Cubic SrAgRhH6 from first principles

SrAgRhH6 was modelled from CaAgRhH6 (F-43m; itself a constructed crystal) by replacing Ca by Sr.

r2SCAN: meta-GGA DFT (our DFT code), gave the structure
HSE06: hybrid DFT (our DFT code), at the r2SCAN geometry
PBEsol: plane-wave DFT (our DFT code), relaxed for itself
PBEsol+SOC: plane-wave DFT (VASP), at the r2SCAN geometry

Computing times, on virtual CPUs of a shared Intel Xeon server
Method | k-points | One run
r2SCAN (our DFT code) | 7×7×7 | 33 s on 1 CPU
PBEsol (our DFT code) | 7×7×7 | 52 s on 1 CPU
PBEsol+SOC (VASP) | 7×7×7 | not given
MS2 (GPAW) | 7×7×7 | not given
LMBJ (VASP) | 7×7×7 | not given
sX-LDA (VASP) | 4×4×4 | not given
HSE06 (our DFT code) | 4×4×4 | 74 s on 1 CPU
RPA@r2SCAN (VASP) | n/a | not given
HSE06+BSE (VASP) | 7×7×7 | not given
PBEsol+DMFT (w2dynamics) | 14×14×14 | not given
One run is the wall time to compute the 9-atom cell from scratch, at fixed geometry with those k-points, plus any analysis of its bands, orbitals and charges, which differs between methods. The time of a method with +BSE in its name includes its semilocal bands and screening, but not the run whose gap it borrows. The RPA's time for a cell covers about twenty starts of its program, on the primitive cell and several k-meshes, which count as one run. DMFT's k-points and times are for primitive cells, which can have fewer atoms, and one run covers its bands and all the iterations of its loop.

A machine-learned potential finds that this structure, once disturbed, distorts and gains at least 21 meV per atom.

The crystal is cubic (F-43m). Its primitive cell in POSCAR format:
SrAgRhH6
1.0
0 3.6282 3.6282
3.6282 0 3.6282
3.6282 3.6282 0
H Sr Rh Ag
6 1 1 1
Direct
0.9782 0.5218 0.5218
0.9782 0.9782 0.5218
0.5218 0.9782 0.9782
0.5218 0.5218 0.9782
0.5218 0.9782 0.5218
0.9782 0.5218 0.9782
0 0 0
0.75 0.75 0.75
0.5 0.5 0.5

Property | Method and value
Band gap (eV) | r2SCAN gives 2.87, HSE06 gives 3.70, PBEsol gives 2.31, PBEsol+SOC gives 2.38
Formation energy (eV/atom) | r2SCAN gives −0.357, PBEsol gives −0.346
Volume per atom (Å³) | r2SCAN gives 10.61, PBEsol gives 10.10
Mean static permittivity | r2SCAN gives 14.3, PBEsol gives 12.8
Bulk modulus (GPa) | PBEsol gives 56
Harmonic-mean electron mass (m_e) | r2SCAN gives 0.574, PBEsol gives 0.553

In r2SCAN the gap is indirect; the valence edge is mainly H s and Ag d. Dynamical mean-field theory (PBEsol+DMFT in w2dynamics; U = 4.5 eV and J = 0.67 eV on Rh d) describes the paramagnet at 600 K. Such results depend on U and J, and a gap is typically 0.6 eV off. The paramagnet is an insulator, whose states are 6% Rh d just below the gap and 27% just above. It has a gap of about 2.4 eV and no large unscreened d moment. Excitons were added by the Bethe-Salpeter equation (HSE06+BSE, in VASP), on r2SCAN bands moved rigidly to the gap of HSE06. In tests, such excitons' binding energies lay 10 to 90% above those of published calculations. The ions are held still. In a polar crystal their screening weakens the real binding, at times severalfold if it is well under 1 eV. The equation's k-mesh and limited bands can put its refractive index 5% off, or 10% near the absorption edge. HSE06's gap is often 1 to 3 eV too narrow in a wide-gap crystal, and about 1 eV in a thin film, which puts the excitons too low by as much, and an index up to 15% too high. In HSE06+BSE, the lowest direct exciton's binding energy is 0.72 eV and the mean refractive index at 589 nm is 2.40. The binding energy counts from the smallest direct gap, and that exciton is dark or weak.

At 0 K, r2SCAN finds no imaginary vibration at the zone centre, though PBEsol finds it unstable, with imaginary vibration at the zone centre (down to 183i cm⁻¹). The RPA's numerical error is about 5 meV per atom in a crystal with a clear gap and 15 in one without, or at times three times that, so it doesn't resolve smaller differences. In RPA@r2SCAN (VASP), at the r2SCAN geometry, this crystal's formation energy from the elements is −0.278 eV/atom.